Relaxed crystal structures

Sr2CuZn (P63/mmc), relaxed in r2SCAN+rVV10:
{"group": "P6_3/mmc", "cell": {"a": 4.343, "c": 15.794}, "sites": [["Sr", "4f", "1/3", "2/3", 0.6197], ["Cu", "2b", 0, 0, 0.25], ["Zn", "2c", "1/3", "2/3", 0.25]]}

Sr8Ni11Rh (P-3m1), relaxed in r2SCAN+rVV10:
{"group": "P-3m1", "cell": {"a": 8.173, "c": 8.643}, "sites": [["Sr", "6i", 0.1663, 0.8337, 0.2221], ["Sr", "2d", "1/3", "2/3", 0.7789], ["Ni", "6i", 0.17, 0.83, 0.54], ["Ni", "2d", "1/3", "2/3", 0.459], ["Ni", "3f", 0.5, 0, 0.5], ["Rh", "1b", 0, 0, 0.5]]}

CsSr7Ni12 (P3m1), relaxed in r2SCAN+rVV10:
{"group": "P3m1", "cell": {"a": 8.129, "c": 8.824}, "sites": [["Cs", "1b", "1/3", "2/3", 0.8241], ["Sr", "3d", 0.1647, 0.8353, 0.2312], ["Sr", "3d", 0.8331, 0.1669, 0.7723], ["Sr", "1c", "2/3", "1/3", 0.2246], ["Ni", "3d", 0.1667, 0.8333, 0.538], ["Ni", "3d", 0.8333, 0.1667, 0.4626], ["Ni", "1b", "1/3", "2/3", 0.4707], ["Ni", "1c", "2/3", "1/3", 0.539], ["Ni", "3d", 0.5004, 0.4996, 0.4955], ["Ni", "1a", 0, 0, 0.4993]]}

NaSr4Ni6Cd (P-3m1), relaxed in r2SCAN+rVV10:
{"group": "P-3m1", "cell": {"a": 4.048, "c": 21.713}, "sites": [["Na", "1a", 0, 0, 0], ["Cd", "1b", 0, 0, 0.5], ["Sr", "2d", "1/3", "2/3", 0.1586], ["Sr", "2d", "1/3", "2/3", 0.6184], ["Ni", "2c", 0, 0, 0.2681], ["Ni", "2d", "1/3", "2/3", 0.2844], ["Ni", "2d", "1/3", "2/3", 0.7466]]}

NaSr4Ni4PtCu2 (P-3m1), relaxed in r2SCAN+rVV10:
{"group": "P-3m1", "cell": {"a": 4.107, "c": 20.423}, "sites": [["Na", "1a", 0, 0, 0], ["Pt", "1b", 0, 0, 0.5], ["Sr", "2d", "1/3", "2/3", 0.1674], ["Sr", "2d", "1/3", "2/3", 0.5896], ["Cu", "2c", 0, 0, 0.2833], ["Ni", "2d", "1/3", "2/3", 0.2984], ["Ni", "2d", "1/3", "2/3", 0.7289]]}

NaSr2YCu2Zn2 (P-6m2), relaxed in r2SCAN+rVV10:
{"group": "P-6m2", "cell": {"a": 4.328, "c": 14.064}, "sites": [["Y", "1a", 0, 0, 0], ["Sr", "2g", 0, 0, 0.2678], ["Cu", "2h", "1/3", "2/3", 0.1187], ["Zn", "2i", "2/3", "1/3", 0.1204], ["Na", "1f", "2/3", "1/3", 0.5]]}

KSr2ThCu3Zn (P3m1), relaxed in r2SCAN+rVV10:
{"group": "P3m1", "cell": {"a": 4.335, "c": 15.478}, "sites": [["Th", "1a", 0, 0, 0], ["Sr", "1a", 0, 0, 0.251], ["Sr", "1a", 0, 0, 0.7587], ["Cu", "1b", "1/3", "2/3", 0.1158], ["Zn", "1c", "2/3", "1/3", 0.1192], ["Cu", "1b", "1/3", "2/3", 0.8884], ["Cu", "1c", "2/3", "1/3", 0.8894], ["K", "1c", "2/3", "1/3", 0.5061]]}

KSr2ScCu2Zn2 (P-6m2), relaxed in r2SCAN+rVV10:
{"group": "P-6m2", "cell": {"a": 4.358, "c": 14.843}, "sites": [["Sc", "1a", 0, 0, 0], ["Sr", "2g", 0, 0, 0.2326], ["Cu", "2h", "1/3", "2/3", 0.0877], ["Zn", "2i", "2/3", "1/3", 0.092], ["K", "1f", "2/3", "1/3", 0.5]]}

KSr2YPtZn3 (P3m1), relaxed in r2SCAN+rVV10:
{"group": "P3m1", "cell": {"a": 4.437, "c": 15.308}, "sites": [["Y", "1a", 0, 0, 0], ["Sr", "1a", 0, 0, 0.2479], ["Sr", "1a", 0, 0, 0.7619], ["Zn", "1b", "1/3", "2/3", 0.1083], ["Zn", "1c", "2/3", "1/3", 0.1124], ["Pt", "1b", "1/3", "2/3", 0.8961], ["Zn", "1c", "2/3", "1/3", 0.8938], ["K", "1c", "2/3", "1/3", 0.5046]]}

KSr2ThRhZn3 (P3m1), relaxed in r2SCAN:
{"group": "P3m1", "cell": {"a": 4.454, "c": 15.641}, "sites": [["Th", "1a", 0, 0, 0], ["Sr", "1a", 0, 0, 0.2536], ["Sr", "1a", 0, 0, 0.7587], ["Zn", "1b", "1/3", "2/3", 0.1175], ["Zn", "1c", "2/3", "1/3", 0.1228], ["Rh", "1b", "1/3", "2/3", 0.9049], ["Zn", "1c", "2/3", "1/3", 0.8845], ["K", "1c", "2/3", "1/3", 0.5078]]}

KSr2ZrCu3Zn (P3m1), relaxed in r2SCAN+rVV10:
{"group": "P3m1", "cell": {"a": 4.317, "c": 14.797}, "sites": [["Zr", "1a", 0, 0, 0], ["Sr", "1a", 0, 0, 0.2341], ["Sr", "1a", 0, 0, 0.7698], ["Cu", "1b", "1/3", "2/3", 0.0882], ["Zn", "1c", "2/3", "1/3", 0.0916], ["Cu", "1b", "1/3", "2/3", 0.9112], ["Cu", "1c", "2/3", "1/3", 0.9111], ["K", "1c", "2/3", "1/3", 0.5025]]}

KSr2YPtZn3 (P3m1), relaxed in r2SCAN:
{"group": "P3m1", "cell": {"a": 4.454, "c": 15.458}, "sites": [["Y", "1a", 0, 0, 0], ["Sr", "1a", 0, 0, 0.2469], ["Sr", "1a", 0, 0, 0.7635], ["Zn", "1b", "1/3", "2/3", 0.1084], ["Zn", "1c", "2/3", "1/3", 0.1124], ["Pt", "1b", "1/3", "2/3", 0.8966], ["Zn", "1c", "2/3", "1/3", 0.8943], ["K", "1c", "2/3", "1/3", 0.5048]]}

KSr2YPtZn3 (P-6m2), relaxed in r2SCAN+rVV10:
{"group": "P-6m2", "cell": {"a": 4.434, "c": 30.521}, "sites": [["Sr", "1a", 0, 0, 0], ["Zn", "2h", "1/3", "2/3", 0.0735], ["Zn", "2i", "2/3", "1/3", 0.0715], ["Y", "2g", 0, 0, 0.1273], ["Pt", "2h", "1/3", "2/3", 0.1792], ["Zn", "2i", "2/3", "1/3", 0.1804], ["Sr", "2g", 0, 0, 0.2465], ["K", "2i", "2/3", "1/3", 0.3753], ["Sr", "1d", "1/3", "2/3", 0.5]]}

KSr2YPtZn3 (P-3m1), relaxed in r2SCAN+rVV10:
{"group": "P-3m1", "cell": {"a": 4.431, "c": 30.619}, "sites": [["Sr", "2d", "1/3", "2/3", 0.0632], ["Zn", "2d", "1/3", "2/3", 0.87], ["Pt", "2c", 0, 0, 0.1319], ["Y", "2d", "1/3", "2/3", 0.1834], ["Zn", "2c", 0, 0, 0.2378], ["Zn", "2d", "1/3", "2/3", 0.7599], ["Sr", "2d", "1/3", "2/3", 0.3076], ["K", "2d", "1/3", "2/3", 0.5654]]}

KSr2YPtZn3 (Cm), relaxed in r2SCAN+rVV10:
{"group": "Cm", "cell": {"a": 23.086, "b": 4.45, "c": 15.234, "beta": 90.13}, "sites": [["K", "2a", 0, 0, 0], ["K", "2a", 0.3331, 0, 0.9982], ["K", "2a", 0.666, 0, 0.997], ["Sr", "2a", 0.2213, 0, 0.2554], ["Sr", "2a", 0.2223, 0, 0.7385], ["Sr", "2a", 0.5559, 0, 0.2562], ["Sr", "2a", 0.5533, 0, 0.7395], ["Sr", "2a", 0.8853, 0, 0.257], ["Sr", "2a", 0.8913, 0, 0.7409], ["Y", "2a", 0.2299, 0, 0.4998], ["Y", "2a", 0.5503, 0, 0.5], ["Y", "2a", 0.8834, 0, 0.4992], ["Pt", "2a", 0.3319, 0, 0.3853], ["Pt", "2a", 0.444, 0, 0.6072], ["Pt", "2a", 0.778, 0, 0.6106], ["Zn", "2a", 0.1112, 0, 0.4024], ["Zn", "2a", 0.112, 0, 0.595], ["Zn", "2a", 0.3343, 0, 0.6152], ["Zn", "2a", 0.4434, 0, 0.3918], ["Zn", "2a", 0.6642, 0, 0.3998], ["Zn", "2a", 0.6653, 0, 0.597], ["Zn", "2a", 0.7748, 0, 0.3854], ["Zn", "2a", 0.9991, 0, 0.3918], ["Zn", "2a", 0.9993, 0, 0.6039]]}
